Relaxed structures: P6/mmm TaB2(0001) on P63/mmc Re(0001)

3 cells of TaB2(0001) on 4 of Re(0001), with [01-10] along [11-20]; the film is strained by +3.1% and +3.1% in the plane and −1.7% along its normal. The learned potential PET-MAD placed the film on the substrate, for up to three pairs of terminations. DFT then relaxed up to 6 Å on each side of the interface, with the rest of the substrate held and the rest of the film rigid, and the same atoms of each slab alone.

The interface (24 B, 24 Re and 12 Ta atoms), relaxed in r2SCAN+rVV10:
60
Lattice="5.502 0 0 -2.751 4.7649 0 0 0 38.4" pbc="T T F"
Re 0 1.589 6.9
Re 2.751 1.589 6.9
Re -1.376 3.972 6.9
Re 1.375 3.972 6.9
Re 1.376 0.795 9.018
Re 4.127 0.795 9.018
Re 0 3.177 9.018
Re 2.751 3.177 9.018
Re 0 1.588 11.279
Re 2.751 1.588 11.279
Re -1.376 3.971 11.279
Re 1.375 3.971 11.279
Re 2.752 3.174 13.448
Re 1.372 0.79 13.457
Re 4.125 0.793 13.455
Re 0.002 3.172 13.457
Re 0.001 1.579 15.728
Re 2.726 1.581 15.73
Re -1.35 3.942 15.736
Re 1.391 3.989 15.732
Re 1.308 0.667 17.888
Re 4.048 0.912 17.892
Re 0.154 3.16 17.904
Re 2.757 3.173 17.939
Ta 1.872 1.641 20.251
Ta -0.987 3.184 20.253
Ta 1.863 4.701 20.251
B 0.919 0.009 21.799
B -0.002 1.587 21.774
B 3.673 1.576 21.798
B 0.903 3.173 21.798
B 2.749 3.175 21.828
B -0.002 4.763 21.78
Ta 1.831 1.586 23.446
Ta -0.919 3.177 23.438
Ta 1.832 4.762 23.442
B -0.003 1.585 25.04
B 3.665 1.585 25.04
B 0.914 3.174 25.04
B 2.748 3.174 25.04
B -1.837 4.762 25.04
B -0.003 4.762 25.04
Ta 1.831 1.585 26.667
Ta -0.92 3.174 26.667
Ta 1.831 4.762 26.667
B -0.003 1.585 28.273
B 3.666 1.585 28.273
B 0.915 3.173 28.273
B 2.748 3.173 28.273
B -1.836 4.761 28.273
B -0.003 4.761 28.273
Ta 1.83 1.581 29.875
Ta -0.921 3.169 29.875
Ta 1.83 4.758 29.875
B -0.004 1.582 31.461
B 3.665 1.584 31.465
B 0.914 3.172 31.465
B 2.747 3.17 31.461
B -1.837 4.761 31.465
B -0.004 4.758 31.461

The strained slab of P6/mmm TaB2(0001) alone (24 B and 12 Ta atoms), relaxed in r2SCAN+rVV10:
36
Lattice="5.502 0 0 -2.751 4.7649 0 0 0 25.6" pbc="T T F"
Ta 1.825 1.576 7.267
Ta -0.925 3.164 7.267
Ta 1.825 4.752 7.267
B -0.009 1.575 8.72
B 3.66 1.577 8.72
B 0.909 3.165 8.72
B 2.742 3.163 8.72
B -1.842 4.753 8.72
B -0.009 4.751 8.72
Ta 1.825 1.576 10.371
Ta -0.926 3.164 10.371
Ta 1.825 4.753 10.371
B -0.009 1.576 11.988
B 3.659 1.576 11.988
B 0.908 3.164 11.988
B 2.742 3.164 11.988
B -1.843 4.752 11.988
B -0.009 4.752 11.988
Ta 1.825 1.576 13.615
Ta -0.926 3.164 13.615
Ta 1.825 4.752 13.615
B -0.009 1.575 15.22
B 3.66 1.575 15.22
B 0.909 3.163 15.22
B 2.742 3.163 15.22
B -1.842 4.752 15.22
B -0.009 4.752 15.22
Ta 1.824 1.571 16.823
Ta -0.927 3.16 16.823
Ta 1.824 4.748 16.823
B -0.009 1.572 18.409
B 3.659 1.574 18.412
B 0.908 3.163 18.412
B 2.742 3.161 18.409
B -0.009 4.749 18.409
B -1.843 4.751 18.412

The interface (24 B, 24 Re and 12 Ta atoms), relaxed in r2SCAN+rVV10:
60
Lattice="5.502 0 0 -2.751 4.7649 0 0 0 38.4" pbc="T T F"
Re 0 1.589 7.077
Re 2.751 1.589 7.077
Re -1.376 3.972 7.077
Re 1.375 3.972 7.077
Re 1.376 0.795 9.195
Re 4.127 0.795 9.195
Re 0 3.177 9.195
Re 2.751 3.177 9.195
Re 0 1.588 11.457
Re 2.751 1.588 11.457
Re -1.376 3.971 11.457
Re 1.375 3.971 11.457
Re 1.378 0.794 13.62
Re 4.128 0.792 13.609
Re -0.001 3.174 13.619
Re 2.75 3.177 13.618
Re -0.005 1.566 15.931
Re 2.76 1.6 15.934
Re -1.383 3.971 15.89
Re 1.349 3.975 15.928
Re 1.352 0.803 18.047
Re -0.001 3.189 18.033
Re 2.757 3.161 18.041
Re 4.116 0.79 18.127
B 1.377 2.383 19.925
B -1.376 3.975 19.929
B 0.381 0.8 20.034
B 3.248 2.312 20.033
B 0.504 4.039 20.026
B 4.129 0.797 20.281
Ta 2.285 0.798 21.728
Ta -0.445 2.397 21.725
Ta 2.298 3.96 21.722
B 0.454 0.794 23.288
B 4.132 0.801 23.292
B 1.38 2.388 23.281
B 3.217 2.379 23.288
B -1.371 3.976 23.282
B 0.465 3.981 23.289
Ta 2.297 0.8 24.893
Ta -0.454 2.388 24.893
Ta 2.297 3.976 24.893
B 0.463 0.8 26.519
B 4.131 0.8 26.519
B 1.38 2.388 26.519
B 3.214 2.388 26.519
B -1.371 3.976 26.519
B 0.463 3.976 26.519
Ta 2.297 0.797 28.125
Ta -0.454 2.386 28.125
Ta 2.297 3.974 28.125
B 0.461 0.798 29.798
B 4.13 0.798 29.797
B 1.379 2.386 29.797
B 3.212 2.387 29.798
B -1.372 3.974 29.797
B 0.46 3.975 29.798
Ta 2.296 0.797 31.318
Ta -0.455 2.385 31.318
Ta 2.296 3.974 31.318

The strained slab of P6/mmm TaB2(0001) alone (24 B and 12 Ta atoms), relaxed in r2SCAN+rVV10:
36
Lattice="5.502 0 0 -2.751 4.7649 0 0 0 25.6" pbc="T T F"
B 0.461 0.795 7.172
B 4.13 0.795 7.172
B 1.378 2.385 7.172
B 3.211 2.382 7.172
B -1.374 3.972 7.172
B 0.46 3.972 7.172
Ta 2.295 0.795 8.8
Ta -0.456 2.384 8.8
Ta 2.295 3.972 8.8
B 0.459 0.792 10.372
B 4.131 0.798 10.372
B 1.38 2.387 10.372
B 3.21 2.38 10.372
B -1.371 3.975 10.372
B 0.459 3.969 10.372
Ta 2.295 0.795 11.986
Ta -0.456 2.384 11.986
Ta 2.295 3.972 11.986
B 0.461 0.795 13.613
B 4.129 0.795 13.613
B 1.378 2.384 13.613
B 3.212 2.384 13.613
B -1.373 3.972 13.613
B 0.461 3.972 13.613
Ta 2.294 0.793 15.219
Ta -0.457 2.381 15.219
Ta 2.294 3.97 15.219
B 0.458 0.794 16.892
B 4.128 0.793 16.891
B 1.377 2.381 16.891
B 3.209 2.382 16.892
B -1.374 3.97 16.891
B 0.458 3.971 16.892
Ta 2.294 0.793 18.412
Ta -0.457 2.381 18.412
Ta 2.294 3.969 18.412
